Relaxed structures: P2/c MgWO4(11-1) on P21/c ZrO2(11-1)

1 cell of MgWO4(11-1) on 1 of ZrO2(11-1), with [101] along [101]; the film is strained by +2.5% and −2.3% in the plane and +0.1% along its normal. The learned potential PET-MAD placed the film on the substrate, for up to three pairs of terminations. DFT then relaxed up to 6 Å on each side of the interface, with the rest of the substrate held and the rest of the film rigid, and the same atoms of each slab alone.

The interface (14 Mg, 104 O, 14 W and 24 Zr atoms), relaxed in r2SCAN+rVV10:
156
Lattice="6.7735 0 0 3.2502 6.5664 0 0 0 51.84" pbc="T T F"
O 4.405 2.139 6.603
O 1.409 1.271 7.051
O 6.147 4.508 7.139
O 6.006 0.114 7.532
Zr 6.158 2.23 7.495
O 3.123 4.295 7.752
Zr 4.511 5.889 7.77
Zr 3.013 2.236 8.034
Zr 7.934 5.181 8.049
O 3.235 0.074 8.565
O 7.782 3.197 8.749
O 4.978 2.363 9.101
O 4.263 6.176 9.739
O 8.239 5.456 10.131
O 2.769 2.034 10.325
Zr 6.24 6.392 10.67
O 6.053 4.342 10.819
Zr 8.021 3.399 10.907
Zr 4.729 2.778 11.093
O 6.696 1.851 11.222
Zr 9.738 6.395 11.364
O 3.222 4.189 11.686
O 4.497 0.752 11.869
O 4.926 6.53 12.247
O 7.801 3.821 12.931
O 4.98 3.032 13.309
O 9.509 6.17 13.499
Zr 2.99 3.955 13.83
O 2.789 1.919 13.986
Zr 4.752 1.017 14.093
Zr 1.475 0.35 14.251
O 6.688 6.014 14.359
Zr 6.487 3.979 14.515
O 6.742 1.763 14.846
O 4.497 4.901 15.036
O 8.45 4.113 15.414
O 4.551 1.404 16.098
O 1.73 0.616 16.476
O 6.259 3.754 16.666
Zr 6.514 1.538 16.997
O 9.563 6.069 17.152
Zr 4.752 5.167 17.26
Zr 8.249 4.5 17.418
O 3.438 3.598 17.526
Zr 3.237 1.562 17.681
O 6.742 5.913 18.013
O 1.247 2.485 18.203
O 5.2 1.696 18.58
O 4.551 5.554 19.265
O 8.485 4.772 19.646
O 3.013 1.334 19.829
Zr 6.501 5.696 20.183
Zr 1.5 2.744 20.401
O 6.309 3.676 20.373
O 6.941 1.184 20.611
Zr 5 2.097 20.584
Zr 3.235 5.723 20.846
O 3.476 3.501 21.169
O 4.79 0.084 21.382
O 5.148 5.967 21.75
O 8.104 2.928 22.423
O 5.204 2.277 22.777
O 3.022 5.43 22.999
Zr 3.207 3.187 23.322
O 6.976 5.23 23.431
Zr 5.024 0.29 23.538
O 3.074 1.157 23.686
Zr 4.972 6.167 23.779
Zr 6.846 3.255 24.023
O 6.972 1.089 24.313
O 4.83 4.016 24.532
O 1.932 3.51 24.884
O 6.225 5.718 25.666
O 4.765 0.963 25.874
O 3.696 5.647 25.968
O 6.415 3.163 26.322
Mg 6.739 1.012 26.409
W 4.882 4.39 26.526
O 2.001 1.406 26.706
Mg 8.438 3.533 26.861
W 3.437 0.393 26.968
O 3.713 3.347 27.392
O 8.15 5.43 27.643
O 5.521 5.438 27.939
O 6.567 0.798 28.477
O 3.897 0.872 28.714
O 1.471 2.845 28.914
Mg 3.487 2.749 29.394
W 8.614 5.945 29.376
O 5.524 3.179 29.561
O 3.224 4.854 29.668
W 6.909 2.103 29.862
Mg 5.243 5.275 29.914
O 7.26 5.222 30.313
O 1.649 0.618 30.565
O 5.718 0.688 30.755
O 3.302 2.544 31.405
O 7.379 2.625 31.602
O 5.03 4.567 31.854
W 2.093 1.131 32.301
Mg 7.026 4.52 32.307
O 9.036 4.939 32.467
O 3.482 0.054 32.607
Mg 5.491 0.475 32.766
W 3.65 3.863 32.774
O 0.712 0.425 33.22
O 5.133 2.364 33.475
O 2.434 2.453 33.668
O 6.784 4.282 34.316
O 4.087 4.364 34.514
O 8.512 6.306 34.765
W 5.575 2.87 35.213
Mg 3.734 6.259 35.218
O 2.493 0.111 35.378
O 6.963 1.793 35.519
Mg 2.199 2.213 35.678
W 7.132 5.601 35.686
O 4.193 2.164 36.131
O 8.615 4.103 36.386
O 5.915 4.192 36.58
O 3.492 6.021 37.227
O 7.568 6.103 37.425
O 1.97 1.478 37.676
Mg 3.965 1.431 38.129
W 2.283 4.608 38.124
O 5.975 1.85 38.289
O 3.671 3.532 38.43
W 0.59 0.773 38.597
Mg 5.68 3.952 38.589
O 7.675 3.902 39.042
O 5.323 5.842 39.298
O 9.397 5.931 39.491
O 3.755 1.199 40.155
O 1.043 1.291 40.318
O 5.468 3.243 40.597
Mg 7.498 3.194 40.948
W 5.812 6.385 41.023
O 2.753 3.619 41.212
O 7.169 5.278 41.357
Mg 9.194 5.766 41.535
W 4.125 2.521 41.552
O 4.441 5.682 41.966
O 5.535 1.051 42.29
O 2.848 1.132 42.419
O 7.306 2.908 42.903
O 4.483 3.062 43.294
O 9.012 5.082 43.522
Mg 4.322 5.024 43.88
W 5.914 1.445 44.126
W 7.7 4.047 44.233
O 6.299 5.244 44.447
O 0.649 0.435 44.463
Mg 2.594 1.146 44.453
O 4.513 0.82 44.967
O 6.269 2.813 45.22
O 2.038 3.06 45.248

The strained slab of P2/c MgWO4(11-1) alone (14 Mg, 56 O and 14 W atoms), relaxed in r2SCAN+rVV10:
84
Lattice="6.7735 0 0 3.2502 6.5664 0 0 0 33.6" pbc="T T F"
O 4.143 4.569 6.747
O 6.45 5.588 7.23
O 4.911 1.047 7.586
O 2.055 1.462 8.013
O 6.606 3.115 8.056
W 5.131 4.234 8.121
Mg 6.803 1.159 8.153
W 3.489 0.373 8.384
Mg 1.801 3.479 8.604
O 3.806 3.387 9.056
O 8.234 5.396 9.195
O 5.325 5.597 9.401
O 6.597 0.796 10.079
O 3.883 0.816 10.211
O 1.526 2.787 10.513
W 8.586 5.962 10.941
Mg 3.555 2.695 10.971
O 5.579 3.222 11.121
O 3.195 4.881 11.276
Mg 5.223 5.32 11.424
W 6.927 2.108 11.468
O 7.24 5.231 11.881
O 1.651 0.627 12.161
O 5.698 0.731 12.325
O 3.319 2.563 12.989
O 7.396 2.644 13.187
O 5.047 4.586 13.438
W 2.11 1.15 13.886
Mg 7.043 4.539 13.891
O 9.053 4.958 14.051
O 3.499 0.074 14.192
Mg 5.508 0.494 14.351
W 3.667 3.882 14.359
O 0.729 0.444 14.804
O 5.151 2.383 15.06
O 2.451 2.473 15.253
O 6.801 4.302 15.9
O 4.104 4.383 16.098
O 8.529 6.325 16.35
W 5.592 2.889 16.797
Mg 3.751 6.278 16.802
O 2.51 0.13 16.963
O 6.98 1.812 17.103
Mg 2.216 2.233 17.262
W 7.149 5.62 17.27
O 4.21 2.183 17.716
O 8.632 4.122 17.971
O 5.932 4.211 18.164
O 3.509 6.04 18.812
O 7.585 6.122 19.009
O 1.987 1.497 19.261
Mg 3.983 1.45 19.714
W 2.3 4.628 19.709
O 5.992 1.869 19.874
O 3.688 3.551 20.015
W 0.607 0.793 20.181
Mg 5.697 3.971 20.174
O 7.692 3.922 20.627
O 5.34 5.861 20.882
O 9.414 5.95 21.075
O 3.772 1.218 21.74
O 1.06 1.311 21.902
O 5.485 3.262 22.182
Mg 7.515 3.214 22.533
W 5.83 6.404 22.607
O 2.77 3.638 22.797
O 7.186 5.298 22.942
W 4.142 2.541 23.137
Mg 9.211 5.785 23.12
O 4.459 5.702 23.55
O 5.552 1.071 23.875
O 2.865 1.151 24.003
O 7.323 2.927 24.488
O 4.5 3.081 24.878
O 9.03 5.101 25.107
Mg 4.339 5.043 25.464
W 5.931 1.464 25.71
W 7.717 4.066 25.817
O 0.666 0.454 26.048
Mg 2.611 1.165 26.037
O 6.316 5.263 26.032
O 4.53 0.839 26.551
O 6.286 2.832 26.805
O 2.055 3.079 26.833
